Relaxed structures from a DFT study of interstitial H at the Σ5 (210)[001] symmetric tilt grain boundary in CsCl-type RuAl

They can include metastable forms and reference structures, such as a clean host or a free molecule. Learned potentials proposed many of the starting structures, and made any amorphous part.

A slab (Al102HRu102, net moment 1.7 μB), relaxed in r2SCAN with the first 36 atoms held:
205
Lattice="8.9491 0 0 0 13.3405 0 0 0 34.93" pbc="T T F"
Al 1.495 3.651 14.6
Al 4.478 3.651 14.6
Al 7.461 3.651 14.6
Ru 0.003 8.196 14.879
Ru 2.986 8.196 14.879
Ru 5.969 8.196 14.879
Ru 0.003 1.522 14.97
Ru 2.986 1.522 14.97
Ru 5.969 1.522 14.97
Al 1.495 12.817 15.51
Al 4.478 12.817 15.51
Al 7.461 12.817 15.51
Ru 1.495 6.225 15.707
Ru 4.478 6.225 15.707
Ru 7.461 6.225 15.707
Ru 0.003 10.901 16.637
Ru 2.986 10.901 16.637
Ru 5.969 10.901 16.637
Al 1.495 8.833 16.731
Al 4.478 8.833 16.731
Al 7.461 8.833 16.731
Al 1.495 2.046 16.805
Al 4.478 2.046 16.805
Al 7.461 2.046 16.805
Ru 0.003 4.036 16.999
Ru 2.986 4.036 16.999
Ru 5.969 4.036 16.999
Al 1.495 5.83 18.106
Al 4.478 5.83 18.106
Al 7.461 5.83 18.106
Al 1.495 12.474 18.094
Al 4.478 12.474 18.094
Al 7.461 12.474 18.094
Ru 0.003 7.904 18.471
Ru 2.986 7.904 18.471
Ru 5.969 7.904 18.471
H 1.494 11.413 6.207
Al 4.486 0.711 6.541
Al 7.452 0.711 6.541
Al 1.495 7.336 6.507
Al 4.479 7.338 6.502
Al 7.459 7.338 6.502
Al 1.495 0.742 6.555
Ru 0.002 5.448 7.021
Ru 2.987 5.448 7.021
Ru 5.969 5.449 7.017
Ru 0.01 12.149 6.973
Ru 2.978 12.149 6.973
Ru 5.969 12.161 7.04
Al 1.495 3.531 7.744
Al 4.48 3.53 7.741
Al 7.458 3.53 7.741
Al 1.495 10.177 7.72
Al 4.471 10.201 7.682
Al 7.468 10.2 7.682
Ru 2.99 1.573 8.33
Ru 5.969 1.571 8.338
Ru 8.948 1.573 8.33
Ru 0 8.212 8.279
Ru 2.989 8.212 8.279
Ru 5.969 8.222 8.276
Al 1.495 6.174 9.006
Al 4.481 6.173 9.004
Al 7.457 6.173 9.004
Al 1.494 12.855 9.007
Al 4.471 12.86 9.027
Al 7.468 12.86 9.027
Ru 0.003 4.187 9.708
Ru 2.987 4.186 9.709
Ru 5.969 4.183 9.709
Ru 0.002 10.866 9.665
Ru 2.987 10.866 9.665
Ru 5.969 10.865 9.662
Al 1.495 8.876 10.324
Al 4.478 8.878 10.321
Al 7.461 8.878 10.321
Al 1.494 2.233 10.424
Al 4.476 2.234 10.428
Al 7.463 2.234 10.428
Ru 0.006 0.223 10.996
Ru 2.984 0.223 10.996
Ru 5.97 0.224 10.998
Ru 0.002 6.86 10.978
Ru 2.988 6.86 10.978
Ru 5.97 6.862 10.976
Al 1.495 11.546 11.635
Al 4.479 11.547 11.636
Al 7.46 11.547 11.636
Al 1.495 4.877 11.653
Al 4.479 4.876 11.654
Al 7.461 4.876 11.654
Ru 0.003 9.561 12.335
Ru 2.987 9.561 12.335
Ru 5.97 9.561 12.334
Ru 0.004 2.962 12.472
Ru 2.986 2.962 12.472
Ru 5.97 2.96 12.472
Al 1.495 7.556 12.892
Al 4.478 7.556 12.892
Al 7.461 7.556 12.892
Al 1.495 0.89 12.956
Al 4.477 0.889 12.955
Al 7.462 0.889 12.955
Ru 0.004 12.207 13.643
Ru 2.986 12.207 13.643
Ru 5.969 12.206 13.643
Ru 0.003 5.591 13.731
Ru 2.987 5.591 13.731
Ru 5.97 5.592 13.731
Al 1.495 10.282 14.36
Al 4.477 10.282 14.361
Al 7.461 10.282 14.361
Ru 0.003 1.187 18.533
Ru 2.986 1.187 18.533
Ru 5.969 1.187 18.533
Al 1.495 3.24 19.198
Al 4.478 3.24 19.198
Al 7.461 3.24 19.198
Al 1.495 9.863 19.255
Al 4.479 9.864 19.253
Al 7.46 9.864 19.253
Ru 0.004 5.191 19.944
Ru 2.987 5.19 19.944
Ru 5.97 5.19 19.943
Ru 0.004 11.814 19.919
Ru 2.987 11.814 19.919
Ru 5.97 11.814 19.918
Al 1.495 0.504 20.577
Al 4.478 0.504 20.577
Al 7.461 0.504 20.577
Al 1.495 7.21 20.563
Al 4.478 7.21 20.562
Al 7.461 7.21 20.562
Ru 0.004 2.505 21.189
Ru 2.986 2.505 21.189
Ru 5.969 2.506 21.188
Ru 0.002 9.169 21.229
Ru 2.989 9.169 21.229
Ru 5.97 9.169 21.23
Al 1.495 4.488 21.914
Al 4.479 4.487 21.914
Al 7.46 4.487 21.914
Al 1.495 11.144 21.946
Al 4.479 11.144 21.946
Al 7.461 11.144 21.946
Ru 0.002 6.517 22.576
Ru 2.988 6.517 22.575
Ru 5.97 6.516 22.573
Ru 0.004 13.147 22.566
Ru 2.986 13.147 22.566
Ru 5.97 13.147 22.566
Al 1.495 1.827 23.182
Al 4.48 1.827 23.181
Al 7.459 1.827 23.181
Al 1.495 8.498 23.22
Al 4.483 8.495 23.232
Al 7.457 8.495 23.232
Ru 0.001 3.82 23.885
Ru 2.988 3.82 23.885
Ru 5.969 3.822 23.887
Ru 0.004 10.452 23.942
Ru 2.987 10.452 23.942
Ru 5.97 10.454 23.944
Al 1.495 5.827 24.502
Al 4.482 5.831 24.509
Al 7.457 5.831 24.51
Al 1.495 12.466 24.57
Al 4.479 12.463 24.568
Al 7.461 12.463 24.568
Ru 0.001 1.121 25.17
Ru 2.99 1.121 25.17
Ru 5.97 1.118 25.172
Ru 0.015 7.796 25.363
Ru 2.978 7.797 25.362
Ru 5.969 7.791 25.381
Al 1.495 3.061 25.828
Al 4.489 3.071 25.835
Al 7.452 3.072 25.835
Al 1.496 9.877 25.922
Al 4.478 9.862 25.924
Al 7.463 9.861 25.924
Ru 0.009 5.104 26.472
Ru 2.983 5.103 26.472
Ru 5.97 5.136 26.498
Ru 0.001 11.91 26.662
Ru 2.992 11.911 26.662
Ru 5.971 11.903 26.664
Al 1.496 0.567 27.178
Al 4.482 0.569 27.184
Al 7.459 0.569 27.184
Ru 1.498 7.079 27.325
Ru 4.418 7.084 27.335
Ru 7.519 7.084 27.334
Ru 0.005 2.545 27.848
Ru 2.987 2.545 27.848
Ru 5.971 2.547 27.859
Ru 0.022 9.133 27.89
Ru 2.972 9.134 27.89
Ru 5.97 9.09 27.878
Al 1.496 4.474 28.375
Al 4.473 4.477 28.381
Al 7.468 4.477 28.381
Al 4.485 11.038 28.426
Al 7.456 11.036 28.426
Al 1.496 11.072 28.432

A slab (Al102HRu102, net moment 1.4 μB), relaxed in r2SCAN with the first 36 atoms held:
205
Lattice="8.9491 0 0 0 13.3405 0 0 0 34.93" pbc="T T F"
Al 1.495 3.651 14.6
Al 4.478 3.651 14.6
Al 7.461 3.651 14.6
Ru 0.003 8.196 14.879
Ru 2.986 8.196 14.879
Ru 5.969 8.196 14.879
Ru 0.003 1.522 14.97
Ru 2.986 1.522 14.97
Ru 5.969 1.522 14.97
Al 1.495 12.817 15.51
Al 4.478 12.817 15.51
Al 7.461 12.817 15.51
Ru 1.495 6.225 15.707
Ru 4.478 6.225 15.707
Ru 7.461 6.225 15.707
Ru 0.003 10.901 16.637
Ru 2.986 10.901 16.637
Ru 5.969 10.901 16.637
Al 1.495 8.833 16.731
Al 4.478 8.833 16.731
Al 7.461 8.833 16.731
Al 1.495 2.046 16.805
Al 4.478 2.046 16.805
Al 7.461 2.046 16.805
Ru 0.003 4.036 16.999
Ru 2.986 4.036 16.999
Ru 5.969 4.036 16.999
Al 1.495 5.83 18.106
Al 4.478 5.83 18.106
Al 7.461 5.83 18.106
Al 1.495 12.474 18.094
Al 4.478 12.474 18.094
Al 7.461 12.474 18.094
Ru 0.003 7.904 18.471
Ru 2.986 7.904 18.471
Ru 5.969 7.904 18.471
Al 1.495 0.699 6.54
Al 4.478 0.699 6.54
Al 7.461 0.699 6.54
Al 1.495 7.336 6.501
Al 4.478 7.336 6.501
Al 7.461 7.336 6.501
Ru 0.003 5.449 7.019
Ru 2.986 5.449 7.019
Ru 5.969 5.449 7.019
Ru 0.003 12.149 7.021
Ru 2.986 12.149 7.021
Ru 5.969 12.149 7.021
Al 1.495 3.527 7.737
Al 4.478 3.527 7.737
Al 7.461 3.527 7.737
Al 1.495 10.203 7.706
Al 4.478 10.203 7.706
Al 7.461 10.203 7.706
Ru 0.003 1.567 8.327
Ru 2.986 1.567 8.327
Ru 5.969 1.567 8.327
Ru 0.003 8.224 8.272
Ru 2.986 8.224 8.272
Ru 5.969 8.224 8.272
Al 1.495 6.177 9.002
Al 4.478 6.177 9.002
Al 7.461 6.177 9.002
Al 1.495 12.86 9.025
Al 4.478 12.86 9.025
Al 7.461 12.86 9.025
Ru 0.003 4.186 9.704
Ru 2.986 4.186 9.704
Ru 5.969 4.186 9.704
Ru 0.003 10.868 9.674
Ru 2.986 10.868 9.674
Ru 5.969 10.868 9.674
Al 1.495 8.877 10.322
Al 4.478 8.877 10.322
Al 7.461 8.877 10.322
Al 1.495 2.233 10.421
Al 4.478 2.233 10.421
Al 7.461 2.233 10.421
Ru 0.004 0.225 11
Ru 2.986 0.225 11
Ru 5.97 0.225 11
Ru 0.004 6.862 10.974
Ru 2.987 6.862 10.974
Ru 5.97 6.862 10.974
Al 1.495 4.878 11.65
Al 4.478 4.878 11.65
Al 7.461 4.878 11.65
Al 1.495 11.549 11.64
Al 4.478 11.549 11.64
Al 7.461 11.549 11.64
Ru 0.004 9.561 12.336
Ru 2.986 9.561 12.336
Ru 5.97 9.561 12.336
Ru 0.004 2.963 12.469
Ru 2.987 2.963 12.469
Ru 5.97 2.963 12.469
Al 1.495 7.555 12.891
Al 4.478 7.555 12.891
Al 7.461 7.555 12.891
Al 1.495 0.892 12.957
Al 4.478 0.892 12.957
Al 7.461 0.892 12.957
Ru 0.003 12.207 13.645
Ru 2.986 12.207 13.645
Ru 5.969 12.207 13.645
Ru 0.004 5.592 13.73
Ru 2.986 5.592 13.73
Ru 5.97 5.592 13.73
Al 1.495 10.282 14.361
Al 4.478 10.282 14.361
Al 7.461 10.282 14.361
Ru 0.003 1.187 18.533
Ru 2.986 1.186 18.533
Ru 5.969 1.187 18.534
Al 1.495 3.239 19.198
Al 4.478 3.239 19.198
Al 7.461 3.239 19.198
Al 1.495 9.864 19.255
Al 4.478 9.864 19.253
Al 7.461 9.864 19.253
Ru 0.004 5.189 19.944
Ru 2.987 5.189 19.944
Ru 5.97 5.189 19.944
Ru 0.004 11.815 19.919
Ru 2.987 11.815 19.919
Ru 5.97 11.815 19.919
Al 1.495 0.504 20.578
Al 4.478 0.504 20.578
Al 7.461 0.504 20.578
Al 1.495 7.212 20.56
Al 4.478 7.211 20.559
Al 7.461 7.211 20.559
Ru 0.004 2.505 21.19
Ru 2.986 2.505 21.19
Ru 5.969 2.506 21.191
Ru 0.002 9.17 21.228
Ru 2.988 9.17 21.228
Ru 5.97 9.17 21.229
Al 1.495 4.487 21.915
Al 4.477 4.486 21.917
Al 7.462 4.486 21.917
Al 1.495 11.146 21.945
Al 4.479 11.146 21.945
Al 7.461 11.146 21.945
Ru 0.003 6.518 22.57
Ru 2.987 6.518 22.57
Ru 5.97 6.516 22.568
Ru 0.003 13.149 22.567
Ru 2.987 13.149 22.568
Ru 5.969 13.149 22.568
Al 1.495 1.824 23.189
Al 4.479 1.826 23.187
Al 7.461 1.826 23.187
Al 1.495 8.498 23.222
Al 4.482 8.495 23.229
Al 7.458 8.495 23.229
Ru 0.005 3.818 23.888
Ru 2.984 3.818 23.888
Ru 5.969 3.822 23.888
Ru 0.003 10.452 23.939
Ru 2.988 10.452 23.939
Ru 5.97 10.454 23.941
Al 1.495 5.831 24.497
Al 4.48 5.834 24.499
Al 7.459 5.834 24.499
Al 1.495 12.466 24.568
Al 4.479 12.467 24.569
Al 7.461 12.467 24.569
Ru 0.003 1.121 25.184
Ru 2.988 1.121 25.184
Ru 5.97 1.121 25.181
Ru 0.011 7.796 25.365
Ru 2.981 7.796 25.365
Ru 5.97 7.792 25.378
Al 4.477 3.073 25.832
Al 7.463 3.073 25.832
Al 1.496 3.064 25.852
Al 1.496 9.873 25.919
Al 4.479 9.86 25.921
Al 7.461 9.86 25.921
Ru 0.003 5.116 26.462
Ru 2.988 5.116 26.461
Ru 5.97 5.136 26.478
Ru 2.994 11.901 26.655
Ru 5.971 11.9 26.657
Ru 8.947 11.901 26.655
Al 1.496 0.54 27.17
Al 4.483 0.567 27.205
Al 7.458 0.567 27.205
Ru 1.496 7.088 27.33
Ru 4.438 7.086 27.335
Ru 7.501 7.086 27.335
Ru 5.97 2.566 27.839
Ru -0.001 2.545 27.901
Ru 2.992 2.545 27.901
Ru 0.017 9.132 27.887
Ru 2.976 9.132 27.887
Ru 5.971 9.101 27.878
Al 1.496 4.513 28.351
Al 4.478 4.499 28.374
Al 7.463 4.499 28.374
Al 4.485 11.045 28.425
Al 7.456 11.044 28.425
Al 1.496 11.069 28.425
H 1.495 1.816 28.641

A slab (Al102HRu102, net moment 1.7 μB), relaxed in r2SCAN with the first 36 atoms held:
205
Lattice="8.9491 0 0 0 13.3405 0 0 0 34.93" pbc="T T F"
Al 1.495 3.651 14.6
Al 4.478 3.651 14.6
Al 7.461 3.651 14.6
Ru 0.003 8.196 14.879
Ru 2.986 8.196 14.879
Ru 5.969 8.196 14.879
Ru 0.003 1.522 14.97
Ru 2.986 1.522 14.97
Ru 5.969 1.522 14.97
Al 1.495 12.817 15.51
Al 4.478 12.817 15.51
Al 7.461 12.817 15.51
Ru 1.495 6.225 15.707
Ru 4.478 6.225 15.707
Ru 7.461 6.225 15.707
Ru 0.003 10.901 16.637
Ru 2.986 10.901 16.637
Ru 5.969 10.901 16.637
Al 1.495 8.833 16.731
Al 4.478 8.833 16.731
Al 7.461 8.833 16.731
Al 1.495 2.046 16.805
Al 4.478 2.046 16.805
Al 7.461 2.046 16.805
Ru 0.003 4.036 16.999
Ru 2.986 4.036 16.999
Ru 5.969 4.036 16.999
Al 1.495 5.83 18.106
Al 4.478 5.83 18.106
Al 7.461 5.83 18.106
Al 1.495 12.474 18.094
Al 4.478 12.474 18.094
Al 7.461 12.474 18.094
Ru 0.003 7.904 18.471
Ru 2.986 7.904 18.471
Ru 5.969 7.904 18.471
Al 1.494 0.699 6.54
Al 4.478 0.699 6.54
Al 7.461 0.699 6.54
Al 1.495 7.336 6.501
Al 4.478 7.336 6.501
Al 7.461 7.336 6.501
Ru 0.003 5.449 7.019
Ru 2.986 5.449 7.019
Ru 5.969 5.449 7.019
Ru 0.003 12.149 7.021
Ru 2.986 12.149 7.021
Ru 5.969 12.149 7.021
Al 1.495 3.527 7.737
Al 4.478 3.527 7.737
Al 7.461 3.527 7.737
Al 1.495 10.203 7.706
Al 4.478 10.203 7.706
Al 7.461 10.203 7.706
Ru 0.003 1.567 8.327
Ru 2.986 1.567 8.327
Ru 5.969 1.567 8.327
Ru 0.003 8.225 8.272
Ru 2.986 8.225 8.272
Ru 5.969 8.225 8.272
Al 1.495 6.177 9.002
Al 4.478 6.177 9.002
Al 7.461 6.177 9.002
Al 1.495 12.86 9.025
Al 4.478 12.86 9.025
Al 7.461 12.86 9.025
Ru 0.003 4.186 9.703
Ru 2.986 4.186 9.703
Ru 5.969 4.186 9.703
Ru 0.003 10.868 9.674
Ru 2.986 10.868 9.674
Ru 5.969 10.868 9.674
Al 1.495 8.878 10.322
Al 4.478 8.878 10.322
Al 7.461 8.878 10.322
Al 1.495 2.233 10.421
Al 4.478 2.233 10.421
Al 7.461 2.233 10.421
Ru 0.004 0.225 11
Ru 2.986 0.225 11
Ru 5.97 0.225 11
Ru 0.004 6.862 10.974
Ru 2.987 6.862 10.974
Ru 5.97 6.862 10.974
Al 1.495 4.878 11.65
Al 4.478 4.878 11.65
Al 7.461 4.878 11.65
Al 1.495 11.549 11.64
Al 4.478 11.549 11.64
Al 7.461 11.549 11.64
Ru 0.004 9.561 12.336
Ru 2.986 9.561 12.336
Ru 5.97 9.561 12.336
Ru 0.004 2.963 12.469
Ru 2.987 2.963 12.469
Ru 5.97 2.963 12.469
Al 1.495 7.555 12.891
Al 4.478 7.555 12.891
Al 7.461 7.555 12.891
Al 1.495 0.892 12.957
Al 4.478 0.892 12.957
Al 7.461 0.892 12.957
Ru 0.003 12.207 13.645
Ru 2.986 12.207 13.644
Ru 5.969 12.207 13.645
Ru 0.004 5.592 13.73
Ru 2.987 5.592 13.73
Ru 5.97 5.592 13.73
Al 1.495 10.282 14.361
Al 4.478 10.282 14.361
Al 7.461 10.282 14.361
Ru 0.003 1.187 18.533
Ru 2.986 1.186 18.532
Ru 5.969 1.186 18.532
Al 1.494 3.24 19.196
Al 4.478 3.24 19.197
Al 7.461 3.24 19.196
Al 1.496 9.861 19.259
Al 4.478 9.862 19.256
Al 7.46 9.861 19.259
Ru 0.004 5.192 19.945
Ru 2.986 5.191 19.943
Ru 5.97 5.191 19.943
Ru 0.004 11.812 19.918
Ru 2.986 11.812 19.918
Ru 5.97 11.813 19.918
Al 1.495 0.503 20.576
Al 4.478 0.503 20.576
Al 7.461 0.503 20.576
Al 1.494 7.211 20.564
Al 4.478 7.21 20.56
Al 7.462 7.211 20.564
Ru 0.003 2.506 21.187
Ru 2.986 2.506 21.186
Ru 5.97 2.506 21.186
Ru 0.004 9.168 21.233
Ru 2.99 9.167 21.235
Ru 5.966 9.167 21.235
Al 1.496 4.489 21.913
Al 4.478 4.488 21.912
Al 7.46 4.489 21.913
Al 1.496 11.142 21.946
Al 4.478 11.145 21.946
Al 7.46 11.142 21.946
Ru 0.004 6.519 22.581
Ru 2.99 6.518 22.572
Ru 5.967 6.518 22.573
Ru 0.003 13.146 22.564
Ru 2.985 13.147 22.564
Ru 5.971 13.147 22.563
Al 1.495 1.828 23.178
Al 4.478 1.827 23.177
Al 7.461 1.828 23.178
Al 1.502 8.495 23.233
Al 7.454 8.495 23.234
Al 4.478 8.491 23.255
Ru 0.003 3.824 23.883
Ru 2.989 3.822 23.882
Ru 5.967 3.822 23.882
Ru 0.004 10.447 23.94
Ru 2.987 10.455 23.945
Ru 5.969 10.455 23.945
Al 1.508 5.834 24.502
Al 4.478 5.835 24.514
Al 7.449 5.834 24.502
Al 1.491 12.466 24.568
Al 4.479 12.464 24.56
Al 7.465 12.466 24.568
Ru 0.004 1.128 25.165
Ru 2.992 1.119 25.165
Ru 5.965 1.119 25.165
Ru 0.005 7.79 25.375
Ru 2.973 7.788 25.392
Ru 5.984 7.788 25.392
Al 1.521 3.062 25.825
Al 4.478 3.08 25.834
Al 7.436 3.062 25.825
Al 4.479 9.847 25.931
Al 1.498 9.876 25.923
Al 7.459 9.876 25.923
Ru 0.004 5.07 26.436
Ru 2.977 5.141 26.487
Ru 5.98 5.14 26.487
Ru 0.005 11.916 26.659
Ru 2.998 11.91 26.653
Ru 5.961 11.91 26.654
Al 1.5 0.571 27.173
Al 4.479 0.572 27.18
Al 7.458 0.572 27.173
Ru 1.378 7.052 27.375
Ru 4.48 7.103 27.352
Ru 7.579 7.051 27.373
Ru 0.005 2.554 27.831
Ru 2.994 2.545 27.853
Ru 5.964 2.545 27.853
Ru 2.967 9.104 27.886
Ru 5.99 9.104 27.886
Ru 0.005 9.211 27.903
Al 1.498 4.468 28.368
Al 4.479 4.492 28.373
Al 7.46 4.468 28.368
Al 4.479 11.021 28.417
Al 1.52 11.086 28.426
Al 7.438 11.085 28.426
H 0.003 7.49 28.619

A slab (Al102HRu102, net moment 1.6 μB), relaxed in r2SCAN with the first 36 atoms held:
205
Lattice="8.9491 0 0 0 13.3405 0 0 0 34.93" pbc="T T F"
Al 1.495 3.651 14.6
Al 4.478 3.651 14.6
Al 7.461 3.651 14.6
Ru 0.003 8.196 14.879
Ru 2.986 8.196 14.879
Ru 5.969 8.196 14.879
Ru 0.003 1.522 14.97
Ru 2.986 1.522 14.97
Ru 5.969 1.522 14.97
Al 1.495 12.817 15.51
Al 4.478 12.817 15.51
Al 7.461 12.817 15.51
Ru 1.495 6.225 15.707
Ru 4.478 6.225 15.707
Ru 7.461 6.225 15.707
Ru 0.003 10.901 16.637
Ru 2.986 10.901 16.637
Ru 5.969 10.901 16.637
Al 1.495 8.833 16.731
Al 4.478 8.833 16.731
Al 7.461 8.833 16.731
Al 1.495 2.046 16.805
Al 4.478 2.046 16.805
Al 7.461 2.046 16.805
Ru 0.003 4.036 16.999
Ru 2.986 4.036 16.999
Ru 5.969 4.036 16.999
Al 1.495 5.83 18.106
Al 4.478 5.83 18.106
Al 7.461 5.83 18.106
Al 1.495 12.474 18.094
Al 4.478 12.474 18.094
Al 7.461 12.474 18.094
Ru 0.003 7.904 18.471
Ru 2.986 7.904 18.471
Ru 5.969 7.904 18.471
Al 1.495 0.699 6.54
Al 4.478 0.699 6.54
Al 7.461 0.699 6.54
Al 1.495 7.336 6.501
Al 4.478 7.336 6.501
Al 7.461 7.336 6.501
Ru 0.003 5.449 7.019
Ru 2.986 5.449 7.019
Ru 5.969 5.449 7.019
Ru 0.003 12.149 7.021
Ru 2.986 12.149 7.021
Ru 5.969 12.149 7.021
Al 1.495 3.527 7.737
Al 4.478 3.527 7.737
Al 7.461 3.527 7.737
Al 1.495 10.203 7.706
Al 4.478 10.203 7.706
Al 7.461 10.203 7.706
Ru 0.003 1.567 8.327
Ru 2.986 1.567 8.327
Ru 5.969 1.567 8.327
Ru 0.003 8.225 8.272
Ru 2.986 8.225 8.272
Ru 5.969 8.225 8.272
Al 1.495 6.177 9.002
Al 4.478 6.177 9.002
Al 7.461 6.177 9.002
Al 1.495 12.86 9.025
Al 4.478 12.86 9.025
Al 7.461 12.86 9.025
Ru 0.003 4.186 9.703
Ru 2.986 4.186 9.703
Ru 5.969 4.186 9.703
Ru 0.003 10.868 9.674
Ru 2.986 10.868 9.674
Ru 5.969 10.868 9.674
Al 1.495 8.878 10.322
Al 4.478 8.878 10.322
Al 7.461 8.878 10.322
Al 1.495 2.233 10.421
Al 4.478 2.233 10.421
Al 7.461 2.233 10.421
Ru 0.004 0.225 11
Ru 2.987 0.225 11
Ru 5.97 0.225 11
Ru 0.004 6.862 10.974
Ru 2.987 6.862 10.974
Ru 5.97 6.862 10.974
Al 1.495 4.878 11.65
Al 4.478 4.878 11.65
Al 7.461 4.878 11.65
Al 1.495 11.549 11.64
Al 4.478 11.549 11.64
Al 7.461 11.549 11.64
Ru 0.004 9.561 12.336
Ru 2.986 9.561 12.336
Ru 5.97 9.561 12.336
Ru 0.004 2.963 12.469
Ru 2.987 2.963 12.469
Ru 5.97 2.963 12.469
Al 1.495 7.555 12.891
Al 4.478 7.555 12.891
Al 7.461 7.555 12.891
Al 1.495 0.892 12.957
Al 4.478 0.892 12.957
Al 7.461 0.892 12.957
Ru 0.003 12.207 13.645
Ru 2.986 12.207 13.645
Ru 5.969 12.207 13.644
Ru 0.004 5.592 13.73
Ru 2.987 5.592 13.729
Ru 5.97 5.592 13.73
Al 1.495 10.282 14.361
Al 4.478 10.282 14.361
Al 7.461 10.282 14.361
Ru 0.003 1.186 18.532
Ru 2.986 1.186 18.532
Ru 5.969 1.186 18.532
Al 1.495 3.24 19.197
Al 4.478 3.24 19.197
Al 7.461 3.24 19.197
Al 1.495 9.861 19.257
Al 4.479 9.862 19.255
Al 7.46 9.862 19.255
Ru 0.004 5.191 19.944
Ru 2.986 5.191 19.944
Ru 5.97 5.191 19.943
Ru 0.004 11.812 19.918
Ru 2.987 11.812 19.919
Ru 5.97 11.812 19.919
Al 1.495 0.503 20.575
Al 4.478 0.503 20.575
Al 7.461 0.503 20.575
Al 1.495 7.211 20.564
Al 4.478 7.21 20.563
Al 7.461 7.21 20.563
Ru 0.003 2.505 21.187
Ru 2.986 2.505 21.187
Ru 5.969 2.505 21.186
Ru 0.001 9.168 21.232
Ru 2.989 9.168 21.232
Ru 5.97 9.168 21.233
Al 1.495 4.488 21.913
Al 4.479 4.488 21.912
Al 7.461 4.488 21.913
Al 1.495 11.143 21.947
Al 4.478 11.143 21.948
Al 7.461 11.143 21.948
Ru 0.002 6.516 22.577
Ru 2.988 6.516 22.577
Ru 5.97 6.518 22.575
Ru 0.004 13.147 22.563
Ru 2.985 13.147 22.563
Ru 5.97 13.147 22.563
Al 1.495 1.827 23.179
Al 4.479 1.827 23.178
Al 7.46 1.827 23.178
Al 1.495 8.495 23.225
Al 4.481 8.494 23.238
Al 7.459 8.494 23.239
Ru 0.002 3.821 23.883
Ru 2.987 3.821 23.883
Ru 5.969 3.823 23.882
Ru 0.006 10.449 23.946
Ru 2.984 10.449 23.946
Ru 5.97 10.454 23.945
Al 1.495 5.83 24.504
Al 4.483 5.833 24.51
Al 7.456 5.833 24.511
Al 1.495 12.466 24.568
Al 4.476 12.464 24.562
Al 7.464 12.464 24.562
Ru 0.001 1.122 25.166
Ru 2.99 1.122 25.166
Ru 5.97 1.117 25.166
Ru 0.016 7.796 25.375
Ru 2.975 7.797 25.374
Ru 5.969 7.79 25.388
Al 1.495 3.061 25.824
Al 4.495 3.069 25.828
Al 7.445 3.07 25.828
Al 1.496 9.876 25.939
Al 4.478 9.866 25.925
Al 7.463 9.865 25.925
Ru 0.004 5.101 26.467
Ru 2.987 5.1 26.465
Ru 5.97 5.139 26.496
Ru 2.995 11.913 26.656
Ru 5.971 11.914 26.652
Ru 8.947 11.912 26.657
Al 1.496 0.572 27.174
Al 4.48 0.572 27.179
Al 7.461 0.572 27.179
Ru 1.497 7.023 27.344
Ru 4.415 7.093 27.338
Ru 7.522 7.093 27.338
Ru 2.991 2.55 27.841
Ru 0.001 2.55 27.842
Ru 5.97 2.542 27.855
Ru 5.97 9.104 27.871
Ru 0 9.156 27.918
Ru 2.994 9.157 27.92
Al 1.497 4.471 28.379
Al 4.479 4.478 28.376
Al 7.461 4.478 28.376
Al 1.497 11.1 28.425
Al 4.497 11.061 28.425
Al 7.444 11.059 28.425
H 1.498 8.218 28.665
